Relaxed crystal structures

Zr35N40S (P1), no spin, relaxed in r2SCAN:
{"group": "P1", "cell": {"a": 9.717, "b": 9.711, "c": 11.643, "alpha": 65.35, "beta": 74.09, "gamma": 86.75}, "sites": [["Zr", "1a", 0, 0, 0], ["Zr", "1a", 0.398, 0.597, 0.1975], ["Zr", "1a", 0.7869, 0.1864, 0.4017], ["Zr", "1a", 0.192, 0.8041, 0.593], ["Zr", "1a", 0.5931, 0.4045, 0.7951], ["Zr", "1a", 0.7476, 0.9951, 0.25], ["Zr", "1a", 0.1317, 0.5978, 0.4463], ["Zr", "1a", 0.5403, 0.1947, 0.649], ["Zr", "1a", 0.9464, 0.7989, 0.8363], ["Zr", "1a", 0.3427, 0.4007, 0.0447], ["Zr", "1a", 0.244, 0.0063, 0.7433], ["Zr", "1a", 0.8477, 0.4143, 0.5498], ["Zr", "1a", 0.4397, 0.8105, 0.3504], ["Zr", "1a", 0.0473, 0.2126, 0.1461], ["Zr", "1a", 0.6491, 0.6035, 0.9387], ["Zr", "1a", 0.6188, 0.5104, 0.374], ["Zr", "1a", 0.0154, 0.1163, 0.562], ["Zr", "1a", 0.4131, 0.7161, 0.7616], ["Zr", "1a", 0.815, 0.3067, 0.9675], ["Zr", "1a", 0.2192, 0.9155, 0.1667], ["Zr", "1a", 0.3714, 0.4915, 0.6271], ["Zr", "1a", 0.9724, 0.8857, 0.4245], ["Zr", "1a", 0.575, 0.2938, 0.2258], ["Zr", "1a", 0.1566, 0.6894, 0.0402], ["Zr", "1a", 0.7738, 0.0958, 0.8209], ["Zr", "1a", 0.7022, 0.8019, 0.099], ["Zr", "1a", 0.3193, 0.3003, 0.4664], ["Zr", "1a", 0.717, 0.8955, 0.6691], ["Zr", "1a", 0.1182, 0.5037, 0.8622], ["Zr", "1a", 0.516, 0.1089, 0.0634], ["Zr", "1a", 0.0742, 0.3014, 0.7276], ["Zr", "1a", 0.6791, 0.7029, 0.5217], ["Zr", "1a", 0.2694, 0.1072, 0.3275], ["Zr", "1a", 0.8754, 0.5047, 0.1272], ["Zr", "1a", 0.4611, 0.9064, 0.926], ["N", "1a", 0.9863, 0.9664, 0.2039], ["N", "1a", 0.3813, 0.5521, 0.4092], ["N", "1a", 0.7779, 0.15, 0.6103], ["N", "1a", 0.1789, 0.7508, 0.8105], ["N", "1a", 0.5795, 0.3549, 0.0085], ["N", "1a", 0.0078, 0.0525, 0.7833], ["N", "1a", 0.6081, 0.4515, 0.5839], ["N", "1a", 0.2081, 0.8537, 0.3819], ["N", "1a", 0.8105, 0.2515, 0.1845], ["N", "1a", 0.405, 0.6548, 0.9832], ["N", "1a", 0.6711, 0.7557, 0.311], ["N", "1a", 0.0824, 0.3448, 0.5276], ["N", "1a", 0.4818, 0.9509, 0.7177], ["N", "1a", 0.8795, 0.5485, 0.921], ["N", "1a", 0.2817, 0.156, 0.1179], ["N", "1a", 0.3079, 0.253, 0.6756], ["N", "1a", 0.9025, 0.6515, 0.4935], ["N", "1a", 0.5084, 0.0549, 0.2739], ["N", "1a", 0.1132, 0.4533, 0.0633], ["N", "1a", 0.7052, 0.8498, 0.8839], ["N", "1a", 0.7419, 0.9449, 0.4578], ["N", "1a", 0.1441, 0.5481, 0.6527], ["N", "1a", 0.5419, 0.1482, 0.8554], ["N", "1a", 0.933, 0.7623, 0.0418], ["N", "1a", 0.3452, 0.3521, 0.254], ["N", "1a", 0.2436, 0.0565, 0.5364], ["N", "1a", 0.8313, 0.4275, 0.349], ["N", "1a", 0.4632, 0.8562, 0.1339], ["N", "1a", 0.0449, 0.2543, 0.9377], ["N", "1a", 0.6419, 0.6548, 0.7367], ["N", "1a", 0.4261, 0.7403, 0.5619], ["N", "1a", 0.8284, 0.3385, 0.7623], ["N", "1a", 0.2278, 0.9374, 0.9627], ["N", "1a", 0.6358, 0.5527, 0.1591], ["N", "1a", 0.0284, 0.141, 0.3619], ["N", "1a", 0.5576, 0.2643, 0.431], ["N", "1a", 0.1968, 0.6802, 0.2197], ["N", "1a", 0.7584, 0.0527, 0.0333], ["N", "1a", 0.3584, 0.4675, 0.8284], ["N", "1a", 0.9585, 0.8672, 0.6287], ["S", "1a", 0.0033, 0.5204, 0.292]]}

Zr7N8 (P-1), relaxed in OFR2:
{"group": "P-1", "cell": {"a": 5.558, "b": 5.576, "c": 6.443, "alpha": 89.98, "beta": 106.91, "gamma": 99.74}, "sites": [["Zr", "1a", 0, 0, 0], ["Zr", "2i", 0.0046, 0.499, 0.2584], ["Zr", "2i", 0.4805, 0.2498, 0.8659], ["Zr", "2i", 0.4931, 0.2363, 0.3755], ["N", "2i", 0.2493, 0.3767, 0.0648], ["N", "2i", 0.2586, 0.3914, 0.5632], ["N", "2i", 0.2596, 0.8651, 0.3048], ["N", "2i", 0.2625, 0.8693, 0.8266]]}
